Relaxed structures: Fd-3m SrPd2(111) on Fm-3m Au(111)

1 cell of SrPd2(111) on 4 of Au(111), with [01-1] along [10-1]; the film is strained by +5.0% and +5.0% in the plane and −4.0% along its normal. The learned potential PET-MAD placed the film on the substrate, for up to three pairs of terminations. DFT then relaxed up to 6 Å on each side of the interface, with the rest of the substrate held and the rest of the film rigid, and the same atoms of each slab alone.

The interface (20 Au, 12 Pd and 6 Sr atoms), relaxed in r2SCAN+rVV10:
38
Lattice="5.8147 0 0 -2.9074 5.0357 0 0 0 38.4" pbc="T T F"
Au 0.001 1.676 7.194
Au 2.909 1.676 7.194
Au -1.452 4.194 7.194
Au 1.455 4.194 7.194
Au 1.454 2.514 9.622
Au 4.361 2.514 9.622
Au 0 5.032 9.622
Au 2.908 5.032 9.622
Au 1.454 0.839 11.993
Au 4.361 0.839 11.993
Au 0 3.357 11.993
Au 2.907 3.357 11.993
Au 2.918 1.664 14.335
Au -1.433 4.198 14.334
Au 1.452 4.2 14.336
Au 0.009 1.676 14.358
Au -1.451 2.522 16.71
Au 1.476 2.519 16.71
Au -2.893 5.022 16.708
Au 2.919 -0.001 16.864
Pd 2.922 3.354 18.914
Sr 0.01 1.67 19.293
Pd 2.91 1.653 21.018
Pd -1.423 4.218 21.017
Pd 1.439 4.212 21.019
Sr 0.003 1.691 22.644
Pd 2.911 0.007 23.201
Sr 2.912 3.368 23.613
Pd 4.363 0.849 25.339
Pd 1.457 0.851 25.339
Pd 0.01 3.367 25.344
Sr 2.912 3.364 27.02
Pd 0.005 1.689 27.512
Sr 2.91 0.009 27.912
Pd 1.475 2.541 29.661
Pd 4.342 2.54 29.664
Pd 2.912 5.022 29.662
Sr 2.908 0.014 31.192

The strained slab of Fd-3m SrPd2(111) alone (12 Pd and 6 Sr atoms), relaxed in r2SCAN+rVV10:
18
Lattice="5.8147 0 0 -2.9074 5.0357 0 0 0 25.6" pbc="T T F"
Pd 2.928 3.355 6.674
Sr 0.014 1.666 6.922
Pd 2.919 1.644 8.72
Pd -1.409 4.219 8.719
Pd 1.437 4.215 8.719
Sr 0.011 1.689 10.355
Pd 2.918 0.005 10.888
Sr 2.921 3.365 11.324
Pd 1.467 0.847 13.036
Pd 4.373 0.844 13.035
Pd 0.02 3.362 13.04
Sr 2.922 3.36 14.716
Pd 0.015 1.684 15.209
Sr 2.92 0.005 15.609
Pd -1.463 2.535 17.36
Pd 1.485 2.536 17.358
Pd -2.893 5.018 17.358
Sr 2.918 0.01 18.889

The interface (20 Au, 12 Pd and 6 Sr atoms), relaxed in r2SCAN+rVV10:
38
Lattice="5.8147 0 0 -2.9074 5.0357 0 0 0 38.4" pbc="T T F"
Au 0.001 1.676 7.001
Au 2.909 1.676 7.001
Au -1.452 4.194 7.001
Au 1.455 4.194 7.001
Au 1.454 2.514 9.429
Au 4.361 2.514 9.429
Au 0 5.032 9.429
Au 2.908 5.032 9.429
Au 1.454 0.839 11.8
Au 4.361 0.839 11.8
Au 0 3.357 11.8
Au 2.907 3.357 11.8
Au 0.008 1.676 14.134
Au -1.427 4.188 14.148
Au 1.447 4.201 14.119
Au 2.929 1.663 14.151
Au 1.485 2.544 16.478
Au 2.902 4.996 16.467
Au -1.445 2.516 16.591
Au 2.899 0.009 16.701
Sr 0.37 1.437 19.092
Pd 3.29 1.398 20.825
Pd -1.065 3.93 20.826
Pd 1.833 3.929 20.83
Sr 0.393 1.397 22.445
Pd 3.302 3.074 22.971
Sr 0.395 4.752 23.423
Pd -1.051 2.231 25.113
Pd 1.86 2.224 25.118
Pd -2.502 4.749 25.114
Sr 0.407 4.741 26.793
Pd 0.403 1.389 27.251
Sr 3.312 3.065 27.771
Pd 1.836 0.56 29.387
Pd 4.787 0.559 29.387
Pd 0.404 3.045 29.39
Sr 3.314 3.064 31.184
Pd 0.405 4.753 31.434

The strained slab of Fd-3m SrPd2(111) alone (12 Pd and 6 Sr atoms), relaxed in r2SCAN+rVV10:
18
Lattice="5.8147 0 0 -2.9074 5.0357 0 0 0 25.6" pbc="T T F"
Sr 0.396 1.385 6.695
Pd 3.309 1.367 8.231
Pd -1.043 3.901 8.231
Pd 1.841 3.905 8.227
Sr 0.399 1.38 9.986
Pd 3.306 3.059 10.38
Sr 0.398 4.738 10.879
Pd -1.059 2.223 12.565
Pd 1.852 2.216 12.57
Pd -2.51 4.741 12.566
Sr 0.399 4.733 14.244
Pd 0.396 1.381 14.703
Sr 3.305 3.057 15.223
Pd 1.829 0.552 16.838
Pd 4.78 0.551 16.839
Pd 0.396 3.036 16.842
Sr 3.306 3.056 18.636
Pd 0.397 4.745 18.886
